Relaxed structures: Co4InO8

In Co4InO8, one Co atom in 8 was replaced by Ni, Rh or Ir. All runs used one cell of 26 atoms, in which the atoms and the lattice relaxed.

Co4InO8 (F-43m), spin-polarized, relaxed in PBEsol:
{"group": "F-43m", "cell": {"a": 8.143}, "sites": [["Co", "16e", 0.1212, 0.1212, 0.6212], ["In", "4a", 0, 0, 0], ["O", "16e", 0.1063, 0.1063, 0.3937], ["O", "16e", 0.1436, 0.1436, 0.8564]]}

Ni substituting for Co in Co4InO8 (F-43m), 1 in 8, spin-polarized, relaxed in r2SCAN:
26
Lattice="-0.0145 4.074 -4.074 0 4.0769 4.0769 8.1485 -0.0145 0.0145" pbc="T T T"
In 8.127 4.034 -4.034
O 4.935 3.195 -3.195
Co 3.076 3.077 -3.077
O 1.152 2.892 -2.892
O 2.902 2.897 -1.154
O 5.219 5.235 -1.158
O 1.157 1.146 -1.146
Ni 3.08 0.979 -0.979
Co 0.974 3.08 -0.975
Co 7.15 5.049 -0.972
O 4.929 0.875 -0.875
O 7.281 3.203 -0.887
O 0.873 4.948 -0.871
In 4.075 4.063 0.014
O 3.194 0.87 0.868
O 0.895 3.211 0.866
O 7.281 4.964 0.874
Co 5.063 0.984 0.995
Co 7.156 3.076 1.001
Co 0.974 5.052 0.997
O 6.98 1.156 1.176
O 5.241 2.905 1.172
O 2.902 5.231 1.18
O 6.98 2.901 2.921
Co 5.063 3.081 3.093
O 3.194 3.209 3.206

Ni substituting for Co in Co4InO8 (F-43m), 1 in 8, spin-polarized, relaxed in PBEsol:
26
Lattice="-0.0141 4.0816 -4.0816 0 4.0681 4.0681 8.1467 -0.0142 0.0142" pbc="T T T"
In -0.013 4.073 -4.073
O 4.928 3.203 -3.203
O 3.196 4.938 -3.204
Co 3.077 3.087 -3.087
Co 5.048 5.056 -3.086
O 1.161 2.907 -2.907
O 1.157 1.173 -1.173
O 2.893 2.911 -1.175
O 5.231 5.242 -1.174
Ni 3.081 0.985 -0.985
Co 0.976 3.089 -0.992
Co 7.149 5.052 -0.984
Co 5.048 7.154 -0.988
O 4.943 0.857 -0.857
O 7.27 3.2 -0.86
O 0.856 4.942 -0.874
O 3.196 7.272 -0.87
In 4.081 4.062 0.007
O 0.862 3.209 0.859
O 7.27 4.928 0.868
Co 7.157 3.074 0.994
Co 0.976 5.06 0.979
O 6.974 1.157 1.179
O 5.243 2.89 1.178
O 2.893 5.243 1.157
O 6.974 2.889 2.912

Rh substituting for Co in Co4InO8 (F-43m), 1 in 8, spin-polarized, relaxed in r2SCAN:
26
Lattice="-0.0713 4.1448 -4.1448 0 4.061 4.061 8.2338 -0.0712 0.0712" pbc="T T T"
In -0.058 4.138 -4.138
O 4.953 3.179 -3.179
O 3.236 4.938 -3.17
Co 3.07 3.103 -3.103
Co 5.081 5.054 -3.075
O 1.123 2.974 -2.974
O 1.062 1.226 -1.226
O 2.862 3.014 -1.189
O 5.255 5.221 -1.16
Rh 3.088 0.992 -0.992
Co 0.926 3.162 -1.042
O 0.787 5.027 -0.966
Co 7.178 5.05 -0.989
Co 5.081 7.136 -0.993
O 7.287 3.193 -0.851
O 3.236 7.231 -0.877
O 5.062 0.774 -0.774
In 4.137 4.028 0.033
O 0.813 3.238 0.823
O 7.287 4.912 0.868
Co 0.926 5.103 0.899
Co 7.207 3.048 1.013
O 2.862 5.25 1.047
O 7.07 1.106 1.222
O 5.286 2.85 1.211
O 7.07 2.839 2.955

Rh substituting for Co in Co4InO8 (F-43m), 1 in 8, spin-polarized, relaxed in PBEsol:
26
Lattice="-0.0649 4.1337 -4.1337 0 4.0717 4.0717 8.212 -0.0649 0.0649" pbc="T T T"
In -0.062 4.132 -4.132
O 4.939 3.188 -3.188
Co 3.067 3.1 -3.1
O 3.233 4.933 -3.146
Co 5.073 5.051 -3.067
O 1.126 2.964 -2.964
O 1.066 1.227 -1.227
O 2.848 2.997 -1.192
O 5.25 5.227 -1.155
Rh 3.085 0.983 -0.983
Co 0.923 3.152 -1.042
Co 7.165 5.055 -0.983
Co 5.073 7.139 -0.98
O 0.799 5.001 -0.929
O 3.233 7.217 -0.861
O 5.061 0.777 -0.777
O 7.283 3.201 -0.844
In 4.108 4.034 0.037
O 0.821 3.261 0.811
O 7.283 4.916 0.87
Co 0.923 5.113 0.92
Co 7.191 3.055 1.016
O 2.848 5.264 1.075
O 7.049 1.124 1.227
O 5.276 2.852 1.219
O 7.049 2.845 2.948

Ir substituting for Co in Co4InO8 (F-43m), 1 in 8, spin-polarized, relaxed in r2SCAN:
26
Lattice="-0.0811 4.1513 -4.1513 0 4.0749 4.0749 8.2389 -0.081 0.081" pbc="T T T"
In 8.155 4.051 -4.051
O 4.942 3.189 -3.189
O 3.213 4.97 -3.185
Co 3.06 3.104 -3.104
Co 5.084 5.062 -3.065
O 1.116 2.977 -2.977
O 1.069 1.216 -1.216
O 2.866 2.999 -1.18
O 5.249 5.225 -1.15
Ir 3.091 0.984 -0.984
Co 0.909 3.166 -1.043
O 0.789 5.026 -0.951
Co 7.177 5.053 -0.979
Co 5.084 7.14 -0.987
O 3.213 7.26 -0.895
O 5.055 0.783 -0.783
O 7.288 3.191 -0.845
In 4.148 4.03 0.045
O 0.824 3.26 0.815
O 7.288 4.92 0.884
Co 0.909 5.118 0.909
Co 7.213 3.047 1.028
O 2.866 5.255 1.076
O 7.075 1.1 1.237
O 5.289 2.848 1.226
O 7.075 2.838 2.975

Ir substituting for Co in Co4InO8 (F-43m), 1 in 8, spin-polarized, relaxed in PBEsol:
26
Lattice="-0.0875 4.145 -4.145 0 4.0692 4.0692 8.2349 -0.0872 0.0872" pbc="T T T"
In -0.083 4.135 -4.135
O 4.93 3.183 -3.183
O 3.221 4.95 -3.162
Co 3.059 3.098 -3.098
Co 5.075 5.042 -3.055
O 1.115 2.972 -2.972
O 1.065 1.229 -1.229
O 2.842 2.994 -1.185
O 5.25 5.213 -1.143
Ir 3.086 0.979 -0.979
Co 0.906 3.164 -1.049
Co 7.166 5.042 -0.973
Co 5.075 7.124 -0.973
O 0.777 5.012 -0.943
O 3.221 7.231 -0.88
O 5.061 0.768 -0.768
O 7.29 3.187 -0.831
In 4.125 4.014 0.055
O 0.811 3.267 0.803
O 7.29 4.901 0.882
Co 0.906 5.118 0.906
Co 7.205 3.038 1.031
O 2.842 5.254 1.075
O 7.07 1.101 1.248
O 5.293 2.832 1.237
O 7.07 2.822 2.968
